Relaxed structures from a DFT study of Ni(CO)4 adsorbed on Al/Ni-terminated NiAl(110) precovered with 2.1 C2H5 per nm²

They can include metastable forms and reference structures, such as a clean host or a free molecule. Learned potentials proposed many of the starting structures, and made any amorphous part.

A slab (Al32C4H10Ni32), relaxed in rev-vdW-DF2 with the first 32 atoms held:
78
Lattice="9.9787 0 0 -3.3262 9.408 0 0 0 25" pbc="T T F"
Ni 0 0 6
Al 2.495 0 6
Ni 4.989 0 6
Al 7.484 0 6
Al -0.832 2.352 6
Ni 1.663 2.352 6
Al 4.158 2.352 6
Ni 6.652 2.352 6
Ni -1.663 4.704 6
Al 0.832 4.704 6
Ni 3.326 4.704 6
Al 5.821 4.704 6
Al -2.495 7.056 6
Ni 0 7.056 6
Al 2.495 7.056 6
Ni 4.989 7.056 6
Al 0.832 1.176 8.037
Ni 3.326 1.176 8.037
Al 5.821 1.176 8.037
Ni 8.316 1.176 8.037
Ni 0 3.528 8.037
Al 2.495 3.528 8.037
Ni 4.989 3.528 8.037
Al 7.484 3.528 8.037
Al -0.832 5.88 8.037
Ni 1.663 5.88 8.037
Al 4.158 5.88 8.037
Ni 6.653 5.88 8.037
Ni -1.663 8.232 8.037
Al 0.832 8.232 8.037
Ni 3.326 8.232 8.037
Al 5.821 8.232 8.037
Ni -1.64 4.692 10.006
Al 0.858 4.699 10.019
Ni 3.349 4.692 10.006
Al 5.847 4.699 10.019
Ni -0.003 7.027 10.004
Al 2.499 7.04 10.033
Ni 4.986 7.027 10.004
Al 7.488 7.04 10.033
Ni 0.039 0.005 10.074
Al 2.529 0.001 10.086
Ni 5.028 0.005 10.074
Al 7.519 0.001 10.086
Al -0.813 2.329 10.084
Ni 1.674 2.321 10.105
Al 4.176 2.329 10.084
Ni 6.663 2.321 10.105
Ni 0.057 3.615 11.929
Ni 5.046 3.614 11.929
Ni -1.657 8.17 11.946
Ni 3.332 8.17 11.945
Ni 1.679 5.862 11.967
Ni 6.668 5.862 11.967
Ni 3.35 1.152 12.083
Ni 8.339 1.152 12.082
Al 2.53 3.555 12.102
Al 7.519 3.554 12.102
Al 0.83 8.158 12.08
Al 5.819 8.158 12.081
Al -0.824 5.871 12.175
Al 4.165 5.871 12.175
Al 0.871 1.13 12.262
Al 5.86 1.129 12.262
C -0.235 1.339 14.023
C 4.752 1.335 14.023
H 3.621 1.373 13.982
H 8.613 1.372 13.983
H 5.008 2.348 14.38
H 0.017 2.354 14.378
H 1.508 8.668 14.756
H 6.511 8.674 14.76
C 0.163 0.281 15.065
C 5.144 0.273 15.063
H 1.254 0.248 15.21
H 6.235 0.233 15.207
H 4.678 0.481 16.041
H 9.674 0.489 16.042

A slab (Al32C4H10Ni32), relaxed in rev-vdW-DF2 with the first 32 atoms held:
78
Lattice="9.9787 0 0 -3.3262 9.408 0 0 0 25" pbc="T T F"
Ni 0 0 6
Al 2.495 0 6
Ni 4.989 0 6
Al 7.484 0 6
Al -0.832 2.352 6
Ni 1.663 2.352 6
Al 4.158 2.352 6
Ni 6.652 2.352 6
Ni -1.663 4.704 6
Al 0.832 4.704 6
Ni 3.326 4.704 6
Al 5.821 4.704 6
Al -2.495 7.056 6
Ni 0 7.056 6
Al 2.495 7.056 6
Ni 4.989 7.056 6
Al 0.832 1.176 8.037
Ni 3.326 1.176 8.037
Al 5.821 1.176 8.037
Ni 8.316 1.176 8.037
Ni 0 3.528 8.037
Al 2.495 3.528 8.037
Ni 4.989 3.528 8.037
Al 7.484 3.528 8.037
Al -0.832 5.88 8.037
Ni 1.663 5.88 8.037
Al 4.158 5.88 8.037
Ni 6.653 5.88 8.037
Ni -1.663 8.232 8.037
Al 0.832 8.232 8.037
Ni 3.326 8.232 8.037
Al 5.821 8.232 8.037
Ni -1.656 4.702 10.012
Al 0.846 4.689 10.029
Ni 3.342 4.706 10.005
Al 5.84 4.714 10.025
Ni -0.005 7.027 10
Al 2.495 7.045 10.034
Ni 4.991 7.047 10.016
Al 7.481 7.05 10.039
Al 4.174 9.401 10.036
Ni 0.031 0.021 10.093
Al 2.519 0.003 10.106
Ni 5.025 0.009 10.061
Al -0.822 2.346 10.067
Ni 1.666 2.298 10.137
Al 4.161 2.34 10.069
Ni 6.634 2.344 10.059
Ni 0.023 3.559 11.945
Ni 5.035 3.619 11.925
Ni 3.336 8.211 11.935
Ni 8.292 1.142 11.954
Ni 1.665 5.869 11.961
Ni 6.662 5.868 11.972
Ni -1.673 8.157 11.955
Ni 3.395 1.193 12.064
Al 7.518 3.523 12.139
Al 2.51 3.574 12.088
Al 0.823 8.17 12.066
Al 5.811 8.201 12.137
Al -0.828 5.858 12.168
Al 4.159 5.892 12.165
Al 5.856 1.153 12.262
Al 0.838 1.154 12.45
H 3.53 1.384 13.976
C 4.658 1.357 13.993
H 4.918 2.368 14.352
C 0.743 1.242 14.495
H -0.284 1.569 14.734
H 1.466 8.685 14.714
H 1.403 2.075 14.798
C 5.085 0.295 15.021
H -2.93 8.55 15.015
H -1.224 9.002 15.007
H 6.178 0.278 15.156
C -2.233 9.37 15.255
H 4.622 0.491 16.002
H 1.053 0.115 16.347

A slab (Al32C4H10Ni32), relaxed in rev-vdW-DF2 with the first 32 atoms held:
78
Lattice="9.9787 0 0 -3.3262 9.408 0 0 0 25" pbc="T T F"
Ni 0 0 6
Al 2.495 0 6
Ni 4.989 0 6
Al 7.484 0 6
Al -0.832 2.352 6
Ni 1.663 2.352 6
Al 4.158 2.352 6
Ni 6.652 2.352 6
Ni -1.663 4.704 6
Al 0.832 4.704 6
Ni 3.326 4.704 6
Al 5.821 4.704 6
Al -2.495 7.056 6
Ni 0 7.056 6
Al 2.495 7.056 6
Ni 4.989 7.056 6
Al 0.832 1.176 8.037
Ni 3.326 1.176 8.037
Al 5.821 1.176 8.037
Ni 8.316 1.176 8.037
Ni 0 3.528 8.037
Al 2.495 3.528 8.037
Ni 4.989 3.528 8.037
Al 7.484 3.528 8.037
Al -0.832 5.88 8.037
Ni 1.663 5.88 8.037
Al 4.158 5.88 8.037
Ni 6.653 5.88 8.037
Ni -1.663 8.232 8.037
Al 0.832 8.232 8.037
Ni 3.326 8.232 8.037
Al 5.821 8.232 8.037
Ni -1.64 4.694 10.005
Al 0.858 4.7 10.019
Ni 3.349 4.692 10.007
Al 5.847 4.699 10.019
Ni -0.003 7.027 10.004
Al 2.498 7.04 10.033
Ni 4.986 7.027 10.004
Al 7.488 7.04 10.033
Ni 0.039 0.006 10.073
Al 2.529 0.001 10.085
Ni 5.027 0.005 10.075
Al 7.519 0.001 10.086
Al -0.814 2.329 10.082
Ni 1.673 2.322 10.103
Al 4.176 2.329 10.085
Ni 6.664 2.321 10.107
Ni 0.057 3.614 11.928
Ni 5.046 3.615 11.93
Ni -1.657 8.171 11.946
Ni 3.332 8.168 11.945
Ni 1.679 5.861 11.967
Ni 6.668 5.863 11.967
Ni 3.347 1.149 12.081
Ni 8.341 1.156 12.083
Al 2.529 3.553 12.103
Al 7.519 3.557 12.101
Al 0.83 8.157 12.082
Al 5.819 8.159 12.079
Al -0.824 5.872 12.174
Al 4.165 5.871 12.175
Al 0.87 1.13 12.264
Al 5.861 1.13 12.261
C -0.252 1.333 14.019
C 4.771 1.345 14.028
H 3.64 1.367 13.99
H 8.596 1.379 13.976
H 0.009 2.343 14.379
H 5.016 2.363 14.377
H 1.559 8.683 14.771
H 6.463 8.665 14.75
C 0.128 0.267 15.058
C 5.182 0.294 15.071
H 1.218 0.217 15.207
H 6.274 0.27 15.211
H 9.64 0.477 16.035
H 4.718 0.5 16.05

A slab (Al32C4H10Ni32), relaxed in rev-vdW-DF2 with the first 32 atoms held:
78
Lattice="9.9787 0 0 -3.3262 9.408 0 0 0 25" pbc="T T F"
Ni 0 0 6
Al 2.495 0 6
Ni 4.989 0 6
Al 7.484 0 6
Al -0.832 2.352 6
Ni 1.663 2.352 6
Al 4.158 2.352 6
Ni 6.652 2.352 6
Ni -1.663 4.704 6
Al 0.832 4.704 6
Ni 3.326 4.704 6
Al 5.821 4.704 6
Al -2.495 7.056 6
Ni 0 7.056 6
Al 2.495 7.056 6
Ni 4.989 7.056 6
Al 0.832 1.176 8.037
Ni 3.326 1.176 8.037
Al 5.821 1.176 8.037
Ni 8.316 1.176 8.037
Ni 0 3.528 8.037
Al 2.495 3.528 8.037
Ni 4.989 3.528 8.037
Al 7.484 3.528 8.037
Al -0.832 5.88 8.037
Ni 1.663 5.88 8.037
Al 4.158 5.88 8.037
Ni 6.653 5.88 8.037
Ni -1.663 8.232 8.037
Al 0.832 8.232 8.037
Ni 3.326 8.232 8.037
Al 5.821 8.232 8.037
Ni -1.64 4.692 10.006
Al 0.858 4.699 10.019
Ni 3.349 4.693 10.006
Al 5.847 4.7 10.019
Ni -0.003 7.027 10.004
Al 2.499 7.04 10.033
Ni 4.986 7.027 10.004
Al 7.488 7.04 10.033
Ni 0.039 0.006 10.074
Al 2.53 0.001 10.086
Ni 5.029 0.006 10.074
Al 7.519 0.001 10.086
Al -0.813 2.329 10.083
Ni 1.674 2.321 10.105
Al 4.176 2.329 10.083
Ni 6.663 2.321 10.104
Ni 0.057 3.615 11.929
Ni 5.047 3.614 11.929
Ni -1.657 8.17 11.946
Ni 3.333 8.17 11.946
Ni 1.679 5.862 11.967
Ni 6.669 5.862 11.967
Ni 3.351 1.153 12.083
Ni 8.34 1.152 12.082
Al 2.53 3.555 12.101
Al 7.519 3.554 12.101
Al 0.83 8.158 12.08
Al 5.819 8.158 12.081
Al -0.824 5.871 12.174
Al 4.165 5.871 12.174
Al 0.872 1.13 12.261
Al 5.861 1.13 12.262
C -0.231 1.346 14.023
C 4.754 1.34 14.023
H 3.624 1.374 13.984
H 8.617 1.372 13.984
H 0.017 2.363 14.373
H 5.008 2.354 14.377
H 1.519 8.675 14.76
H 6.53 8.684 14.765
C 0.175 0.294 15.067
C 5.152 0.281 15.064
H 6.243 0.245 15.207
H 1.266 0.269 15.211
H 4.687 0.49 16.042
H 9.687 0.501 16.045

A slab (Al32C8H10Ni33O4), relaxed in rev-vdW-DF2 with the first 32 atoms held:
87
Lattice="9.9787 0 0 -3.3262 9.408 0 0 0 25" pbc="T T F"
Ni 0 0 6
Al 2.495 0 6
Ni 4.989 0 6
Al 7.484 0 6
Al -0.832 2.352 6
Ni 1.663 2.352 6
Al 4.158 2.352 6
Ni 6.652 2.352 6
Ni -1.663 4.704 6
Al 0.832 4.704 6
Ni 3.326 4.704 6
Al 5.821 4.704 6
Al -2.495 7.056 6
Ni 0 7.056 6
Al 2.495 7.056 6
Ni 4.989 7.056 6
Al 0.832 1.176 8.037
Ni 3.326 1.176 8.037
Al 5.821 1.176 8.037
Ni 8.316 1.176 8.037
Ni 0 3.528 8.037
Al 2.495 3.528 8.037
Ni 4.989 3.528 8.037
Al 7.484 3.528 8.037
Al -0.832 5.88 8.037
Ni 1.663 5.88 8.037
Al 4.158 5.88 8.037
Ni 6.653 5.88 8.037
Ni -1.663 8.232 8.037
Al 0.832 8.232 8.037
Ni 3.326 8.232 8.037
Al 5.821 8.232 8.037
Ni 6.62 2.33 10.039
Al -0.829 2.357 10.045
Al 4.15 2.353 10.048
Al -2.492 7.051 10.048
Al 2.494 7.057 10.007
Al 4.153 9.404 10.014
Ni 6.64 9.372 10.039
Al 2.481 0.014 10.075
Ni 4.995 0.009 10.066
Ni 1.673 2.396 10.113
Ni -1.627 4.729 10.113
Al 0.835 4.711 10.09
Ni 3.316 4.703 10.07
Al 5.837 4.698 10.075
Ni 0.001 7.047 10.07
Ni 4.994 7.066 10.065
Ni 8.274 1.121 11.935
Ni -1.687 8.167 12.05
Ni 3.317 8.223 12.02
Al 0.843 1.098 12.062
Ni 3.304 1.27 12.057
Ni 4.933 3.487 12.05
Al 7.404 3.515 12.062
Al 2.365 3.681 12.146
Al -0.647 5.811 12.147
Al 4.283 5.814 12.055
Ni 6.746 5.894 12.057
Al 0.724 8.33 12.055
Al 5.837 1.151 12.172
Ni -0.19 3.262 12.222
Ni 1.869 6.175 12.163
Al 5.788 8.24 12.171
C 2.653 7.292 13.518
C 4.712 1.998 13.793
C 6.958 7.463 13.795
H 4.677 3.11 13.947
H 3.66 1.677 14.006
Ni 0.809 4.675 13.966
H 7.01 6.364 14.009
H -1.963 7.805 13.952
C -0.322 3.071 14.064
O 2.69 7.348 14.706
H 6.647 1.753 14.844
H 6.061 9.201 14.837
C 5.596 1.437 14.939
C 6.124 8.106 14.935
H 5.586 0.339 14.976
O -0.75 2.463 14.977
C 2.216 4.232 14.967
C -0.085 5.85 14.967
H 5.097 7.719 14.968
O 3.063 4.03 15.725
O -0.564 6.577 15.725
H 5.218 1.811 15.905
H 6.602 7.882 15.904

A slab (Al32C8H10Ni33O4), relaxed in rev-vdW-DF2 with the first 32 atoms held:
87
Lattice="9.9787 0 0 -3.3262 9.408 0 0 0 25" pbc="T T F"
Ni 0 0 6
Al 2.495 0 6
Ni 4.989 0 6
Al 7.484 0 6
Al -0.832 2.352 6
Ni 1.663 2.352 6
Al 4.158 2.352 6
Ni 6.652 2.352 6
Ni -1.663 4.704 6
Al 0.832 4.704 6
Ni 3.326 4.704 6
Al 5.821 4.704 6
Al -2.495 7.056 6
Ni 0 7.056 6
Al 2.495 7.056 6
Ni 4.989 7.056 6
Al 0.832 1.176 8.037
Ni 3.326 1.176 8.037
Al 5.821 1.176 8.037
Ni 8.316 1.176 8.037
Ni 0 3.528 8.037
Al 2.495 3.528 8.037
Ni 4.989 3.528 8.037
Al 7.484 3.528 8.037
Al -0.832 5.88 8.037
Ni 1.663 5.88 8.037
Al 4.158 5.88 8.037
Ni 6.653 5.88 8.037
Ni -1.663 8.232 8.037
Al 0.832 8.232 8.037
Ni 3.326 8.232 8.037
Al 5.821 8.232 8.037
Al 7.463 0.003 10.009
Ni 9.96 0.015 10.043
Ni 4.978 0.055 10.021
Ni 6.614 2.339 10.039
Al 4.124 2.401 10.008
Al 5.812 4.707 10.024
Ni 4.972 7.044 9.994
Al 2.466 0.003 10.054
Al 9.12 2.348 10.069
Ni 1.618 2.387 10.136
Ni -1.629 4.695 10.089
Ni 3.271 4.743 10.103
Ni -0.009 7.044 10.138
Al -2.472 7.062 10.061
Al 2.48 7.083 10.065
Al 0.821 4.717 10.153
Ni 3.352 1.289 11.921
Ni 8.274 1.09 11.977
Ni 4.934 3.539 11.962
Ni 6.669 5.844 11.954
Al 5.847 8.143 11.989
Ni 3.363 8.292 11.988
Al 0.808 8.355 12.042
Al 0.849 1.059 12.149
Al 7.38 3.535 12.076
Al 4.248 5.891 12.126
Ni -1.641 8.254 12.129
Al 5.777 1.225 12.176
Ni -0.153 3.286 12.227
Al 2.453 3.58 12.211
Al -0.826 5.861 12.19
Ni 1.802 6.129 12.226
C 6.985 0.432 13.789
H 8.053 0.727 13.93
C -0.418 3.036 13.99
C 1.98 6.493 13.977
H 3.66 8.753 14.015
C -2.107 9.102 14.026
Ni 0.768 4.755 14.081
H 0.441 0.466 14.236
H -2.612 8.186 14.377
H 2.938 0.929 14.581
H 6.163 2.224 14.81
C 2.425 0.013 14.915
C 6.187 1.128 14.923
H -0.159 8.608 14.898
H 5.146 0.779 14.963
O -0.813 2.502 14.966
O 2.328 7.056 14.952
C -0.49 5.603 15.067
C 1.977 3.949 15.164
O -1.23 6.077 15.809
H 6.658 0.899 15.892
O 2.68 3.483 15.944
H 2.114 0.157 15.964

A slab (Al32C8H10Ni33O4), relaxed in rev-vdW-DF2 with the first 32 atoms held:
87
Lattice="9.9787 0 0 -3.3262 9.408 0 0 0 25" pbc="T T F"
Ni 0 0 6
Al 2.495 0 6
Ni 4.989 0 6
Al 7.484 0 6
Al -0.832 2.352 6
Ni 1.663 2.352 6
Al 4.158 2.352 6
Ni 6.652 2.352 6
Ni -1.663 4.704 6
Al 0.832 4.704 6
Ni 3.326 4.704 6
Al 5.821 4.704 6
Al -2.495 7.056 6
Ni 0 7.056 6
Al 2.495 7.056 6
Ni 4.989 7.056 6
Al 0.832 1.176 8.037
Ni 3.326 1.176 8.037
Al 5.821 1.176 8.037
Ni 8.316 1.176 8.037
Ni 0 3.528 8.037
Al 2.495 3.528 8.037
Ni 4.989 3.528 8.037
Al 7.484 3.528 8.037
Al -0.832 5.88 8.037
Ni 1.663 5.88 8.037
Al 4.158 5.88 8.037
Ni 6.653 5.88 8.037
Ni -1.663 8.232 8.037
Al 0.832 8.232 8.037
Ni 3.326 8.232 8.037
Al 5.821 8.232 8.037
Ni 4.972 0.045 10.038
Al 7.453 0.022 10.02
Al 4.113 2.384 10.026
Ni 6.604 2.354 10.037
Al 5.817 4.736 10.048
Al -2.49 7.053 10.045
Al -0.863 9.401 10.048
Ni 1.616 2.391 10.082
Al 9.116 2.351 10.06
Ni -1.64 4.705 10.099
Al 0.828 4.707 10.121
Ni 3.274 4.736 10.083
Ni 0.007 7.034 10.1
Al 2.485 7.085 10.06
Ni 4.991 7.096 10.053
Ni 6.615 9.394 10.053
Ni 3.281 1.244 11.949
Ni 4.911 3.548 11.949
Ni 8.26 1.131 11.983
Ni 6.705 5.876 12.043
Ni -1.642 8.184 12.043
Ni 3.35 8.299 11.982
Al 0.843 1.114 12.064
Al 7.352 3.543 12.074
Al -0.731 5.809 12.12
Al 4.221 5.89 12.064
Al 5.845 8.216 12.121
Al 0.774 8.352 12.074
Al 5.728 1.242 12.166
Ni -0.186 3.318 12.217
Al 2.447 3.562 12.191
Ni 1.8 6.126 12.217
C 6.833 0.465 13.798
C 6.93 7.45 13.793
H 6.98 6.335 13.938
H -1.981 7.773 13.936
H 7.878 0.798 13.981
C -0.381 2.979 13.973
C 2.058 6.431 13.97
H 3.539 8.778 13.983
Ni 0.85 4.69 14.073
H 4.922 0.737 14.881
C 5.967 1.081 14.929
H 5.947 2.181 14.879
O -0.75 2.426 14.947
O 2.452 6.961 14.947
C 2.103 3.811 15.046
H 5.112 7.652 15.03
C 6.155 8.002 15.014
H 6.148 9.101 15.03
C -0.307 5.516 15.183
O 2.815 3.312 15.799
H 6.381 0.789 15.908
H 6.636 7.658 15.943
O -0.988 6.004 15.971

A slab (Al32C8H10Ni33O4), relaxed in rev-vdW-DF2 with the first 32 atoms held:
87
Lattice="9.9787 0 0 -3.3262 9.408 0 0 0 25" pbc="T T F"
Ni 0 0 6
Al 2.495 0 6
Ni 4.989 0 6
Al 7.484 0 6
Al -0.832 2.352 6
Ni 1.663 2.352 6
Al 4.158 2.352 6
Ni 6.652 2.352 6
Ni -1.663 4.704 6
Al 0.832 4.704 6
Ni 3.326 4.704 6
Al 5.821 4.704 6
Al -2.495 7.056 6
Ni 0 7.056 6
Al 2.495 7.056 6
Ni 4.989 7.056 6
Al 0.832 1.176 8.037
Ni 3.326 1.176 8.037
Al 5.821 1.176 8.037
Ni 8.316 1.176 8.037
Ni 0 3.528 8.037
Al 2.495 3.528 8.037
Ni 4.989 3.528 8.037
Al 7.484 3.528 8.037
Al -0.832 5.88 8.037
Ni 1.663 5.88 8.037
Al 4.158 5.88 8.037
Ni 6.653 5.88 8.037
Ni -1.663 8.232 8.037
Al 0.832 8.232 8.037
Ni 3.326 8.232 8.037
Al 5.821 8.232 8.037
Al 2.458 -0.001 10.038
Ni 6.623 2.335 10.025
Al 9.142 2.364 10.04
Al -2.493 7.056 10.04
Al 2.496 7.061 10.02
Al 4.138 9.403 10.012
Ni 6.623 9.373 10.035
Ni 4.972 0.01 10.055
Ni 1.656 2.411 10.089
Al 4.154 2.375 10.052
Ni -1.625 4.745 10.124
Al 0.842 4.72 10.108
Ni 3.323 4.702 10.102
Al 5.831 4.695 10.09
Ni 0.012 7.06 10.085
Ni 4.99 7.063 10.067
Ni 8.257 1.129 11.92
Ni 3.238 1.235 11.929
Al 7.39 3.524 12.044
Ni 6.755 5.926 12.048
Ni -1.692 8.192 12.04
Ni 3.306 8.247 12.037
Al 0.818 1.109 12.054
Al 4.288 5.797 12.072
Al 0.72 8.372 12.101
Al 5.81 1.181 12.173
Ni -0.199 3.277 12.212
Ni 4.913 3.401 12.156
Al 2.393 3.649 12.19
Al -0.644 5.832 12.154
Ni 1.872 6.189 12.181
Al 5.774 8.25 12.17
C 2.605 7.327 13.537
C 6.95 7.442 13.782
C 5.216 2.484 14.029
C -0.246 3.015 14.048
Ni 0.78 4.69 13.966
H 7.026 6.339 13.977
H -1.983 7.806 13.954
H 5.682 1.477 14.216
H 4.192 2.325 14.393
H 7.037 3.545 14.672
O 2.629 7.423 14.721
C 5.973 3.453 14.948
H 5.535 4.46 14.915
C 6.092 8.037 14.931
H 5.998 9.132 14.858
O -0.591 2.35 14.956
C 2.174 4.299 15.008
C -0.178 5.805 14.976
H 5.076 7.621 14.95
O 2.986 4.127 15.808
O -0.698 6.481 15.754
H 6.572 7.805 15.896
H 5.939 3.099 15.993

A slab (Al32C8H10Ni33O4), relaxed in rev-vdW-DF2 with the first 32 atoms held:
87
Lattice="9.9787 0 0 -3.3262 9.408 0 0 0 25" pbc="T T F"
Ni 0 0 6
Al 2.495 0 6
Ni 4.989 0 6
Al 7.484 0 6
Al -0.832 2.352 6
Ni 1.663 2.352 6
Al 4.158 2.352 6
Ni 6.652 2.352 6
Ni -1.663 4.704 6
Al 0.832 4.704 6
Ni 3.326 4.704 6
Al 5.821 4.704 6
Al -2.495 7.056 6
Ni 0 7.056 6
Al 2.495 7.056 6
Ni 4.989 7.056 6
Al 0.832 1.176 8.037
Ni 3.326 1.176 8.037
Al 5.821 1.176 8.037
Ni 8.316 1.176 8.037
Ni 0 3.528 8.037
Al 2.495 3.528 8.037
Ni 4.989 3.528 8.037
Al 7.484 3.528 8.037
Al -0.832 5.88 8.037
Ni 1.663 5.88 8.037
Al 4.158 5.88 8.037
Ni 6.653 5.88 8.037
Ni -1.663 8.232 8.037
Al 0.832 8.232 8.037
Ni 3.326 8.232 8.037
Al 5.821 8.232 8.037
Ni -1.638 4.695 10.003
Al 0.859 4.701 10.02
Ni 3.351 4.693 10.008
Al 5.846 4.699 10.024
Ni -0.002 7.029 10.006
Al 2.499 7.04 10.035
Ni 4.986 7.026 10.007
Al 7.488 7.04 10.034
Ni 0.038 0.003 10.073
Al 2.529 -0.001 10.087
Ni 5.026 0.003 10.074
Al -0.811 2.329 10.079
Ni 1.675 2.322 10.1
Al 4.178 2.329 10.081
Ni 6.665 2.32 10.1
Al 4.191 9.405 10.086
Ni 0.059 3.615 11.929
Ni 5.045 3.609 11.937
Ni 1.682 5.863 11.972
Ni 6.671 5.863 11.972
Ni -1.659 8.166 11.95
Ni 3.329 8.167 11.953
Ni 3.355 1.149 12.081
Ni 8.342 1.149 12.075
Al 2.528 3.553 12.095
Al 7.521 3.557 12.086
Al 0.83 8.158 12.091
Al 5.819 8.156 12.087
Al 0.879 1.126 12.249
Al 5.869 1.133 12.244
Al -0.822 5.868 12.172
Al 4.168 5.869 12.18
H 8.598 1.376 13.947
H 3.659 1.345 13.999
C -0.248 1.401 13.985
C 4.785 1.441 14.003
H -0.047 2.442 14.289
H 4.945 2.49 14.307
H 1.872 8.835 14.795
H 6.63 8.783 14.815
C 0.194 0.422 15.085
C 5.331 0.484 15.077
H 6.411 0.637 15.231
H 1.278 0.481 15.263
O 7.329 3.371 15.727
O 2.256 3.591 15.697
O -0.452 7.655 15.867
H 4.825 0.643 16.044
H 9.66 0.634 16.04
C 8.269 3.927 16.079
C 1.278 4.072 16.057
C -0.366 6.551 16.162
Ni -0.252 4.817 16.68
C -0.23 4.746 18.488
O -0.216 4.697 19.634

A slab (Al32C8H10Ni33O4), relaxed in rev-vdW-DF2 with the first 32 atoms held:
87
Lattice="9.9787 0 0 -3.3262 9.408 0 0 0 30" pbc="T T F"
Ni 0 0 6
Al 2.495 0 6
Ni 4.989 0 6
Al 7.484 0 6
Al -0.832 2.352 6
Ni 1.663 2.352 6
Al 4.158 2.352 6
Ni 6.652 2.352 6
Ni -1.663 4.704 6
Al 0.832 4.704 6
Ni 3.326 4.704 6
Al 5.821 4.704 6
Al -2.495 7.056 6
Ni 0 7.056 6
Al 2.495 7.056 6
Ni 4.989 7.056 6
Al 0.832 1.176 8.037
Ni 3.326 1.176 8.037
Al 5.821 1.176 8.037
Ni 8.316 1.176 8.037
Ni 0 3.528 8.037
Al 2.495 3.528 8.037
Ni 4.989 3.528 8.037
Al 7.484 3.528 8.037
Al -0.832 5.88 8.037
Ni 1.663 5.88 8.037
Al 4.158 5.88 8.037
Ni 6.653 5.88 8.037
Ni -1.663 8.232 8.037
Al 0.832 8.232 8.037
Ni 3.326 8.232 8.037
Al 5.821 8.232 8.037
Al 2.486 0.019 10.03
Ni 4.979 0.01 10.008
Ni 1.648 2.38 10.03
Al 4.156 2.353 10.043
Ni 6.638 2.357 10.007
Ni -1.66 4.713 10.044
Ni 3.296 4.712 10.03
Al 5.8 4.703 10.027
Ni -0.007 7.049 10.045
Al 7.479 0.004 10.07
Al -0.831 2.366 10.069
Al 0.814 4.716 10.062
Al 2.48 7.051 10.067
Ni 4.995 7.082 10.085
Al 7.469 7.068 10.066
Ni 6.628 9.392 10.092
Ni 6.623 5.84 11.935
Ni -1.638 8.274 11.943
Ni 3.326 1.171 11.967
Ni 8.309 1.196 11.967
Ni 0.004 3.536 12.042
Ni 4.995 3.53 11.967
Ni 1.659 5.877 12.039
Ni 3.303 8.232 11.964
Al 0.835 1.198 12.133
Al 2.551 3.492 12.092
Al 7.45 3.51 12.116
Al -0.89 5.92 12.149
Al 4.141 5.873 12.135
Al 0.835 8.271 12.119
Al 5.82 1.176 12.156
Al 5.815 8.223 12.491
C 0.19 5.152 13.816
H 0.238 4.048 13.997
H 1.241 5.494 13.998
C 5.932 8.28 14.536
H -2.977 8.423 14.778
H 5.415 9.209 14.835
H -1.728 5.393 14.88
C -0.692 5.761 14.936
H -0.733 6.86 14.873
H 5.861 6.135 14.977
H 4.287 6.943 15.096
C 5.367 7.072 15.284
H -0.286 5.493 15.926
H 5.497 7.169 16.377
O 0.585 0.964 17.23
O 2.872 8.346 17.603
C 9.624 0.881 17.882
C 3.623 9.049 18.108
Ni 8.126 0.771 18.896
C 7.368 2.41 19.002
O 6.885 3.448 19.056
C 8.546 0.169 20.549
O 5.485 9.202 21.6

A slab (Al32C8H10Ni33O4), relaxed in rev-vdW-DF2 with the first 32 atoms held:
87
Lattice="9.9787 0 0 -3.3262 9.408 0 0 0 30" pbc="T T F"
Ni 0 0 6
Al 2.495 0 6
Ni 4.989 0 6
Al 7.484 0 6
Al -0.832 2.352 6
Ni 1.663 2.352 6
Al 4.158 2.352 6
Ni 6.652 2.352 6
Ni -1.663 4.704 6
Al 0.832 4.704 6
Ni 3.326 4.704 6
Al 5.821 4.704 6
Al -2.495 7.056 6
Ni 0 7.056 6
Al 2.495 7.056 6
Ni 4.989 7.056 6
Al 0.832 1.176 8.037
Ni 3.326 1.176 8.037
Al 5.821 1.176 8.037
Ni 8.316 1.176 8.037
Ni 0 3.528 8.037
Al 2.495 3.528 8.037
Ni 4.989 3.528 8.037
Al 7.484 3.528 8.037
Al -0.832 5.88 8.037
Ni 1.663 5.88 8.037
Al 4.158 5.88 8.037
Ni 6.653 5.88 8.037
Ni -1.663 8.232 8.037
Al 0.832 8.232 8.037
Ni 3.326 8.232 8.037
Al 5.821 8.232 8.037
Ni 9.957 0.005 10.022
Al 4.159 2.352 10.046
Ni -1.64 4.699 10.024
Al 5.829 4.715 10.031
Ni 0.011 7.038 10.021
Al -2.495 7.056 10.034
Ni 4.978 7.073 10.022
Al -0.84 9.396 10.03
Ni 4.997 0.005 10.063
Al 7.473 0.008 10.074
Ni 6.65 2.343 10.063
Al -0.83 2.353 10.102
Ni 1.667 2.36 10.061
Al 0.842 4.696 10.072
Ni 3.318 4.698 10.062
Al 2.494 7.056 10.097
Ni 3.311 1.154 11.948
Ni 5.004 3.55 11.949
Ni 1.655 5.885 12.049
Ni 6.646 5.872 11.966
Ni -1.658 8.241 11.965
Al 0.827 1.142 12.12
Ni 8.322 1.171 12.055
Ni -0.001 3.54 12.061
Al 7.488 3.563 12.122
Al -0.885 5.92 12.086
Al 4.187 5.894 12.125
Al 0.8 8.217 12.124
Ni 3.332 8.225 12.051
Al 5.873 8.194 12.084
Al 5.775 1.209 12.178
Al 2.541 3.495 12.175
C 6.847 0.468 13.858
C 1.454 4.227 13.852
H 7.909 0.791 14.015
H 0.391 3.911 14.014
H 1.431 5.331 14.03
H 3.554 8.77 14.024
H 5.991 2.19 14.941
H 2.306 2.489 14.915
H 3.35 3.92 14.941
H 4.952 0.754 14.952
C 6.001 1.089 14.997
C 2.3 3.589 14.984
H 6.409 0.799 15.981
H 1.89 3.87 15.969
O -0.745 3.079 17.232
C -0.616 2.333 18.094
O 4.412 8.276 18.901
C 5.119 9.153 19.113
O 2.385 0.17 19.434
C 1.302 0.545 19.438
Ni 9.567 1.13 19.433
C 9.187 1.87 21.04
O 8.944 2.327 22.062
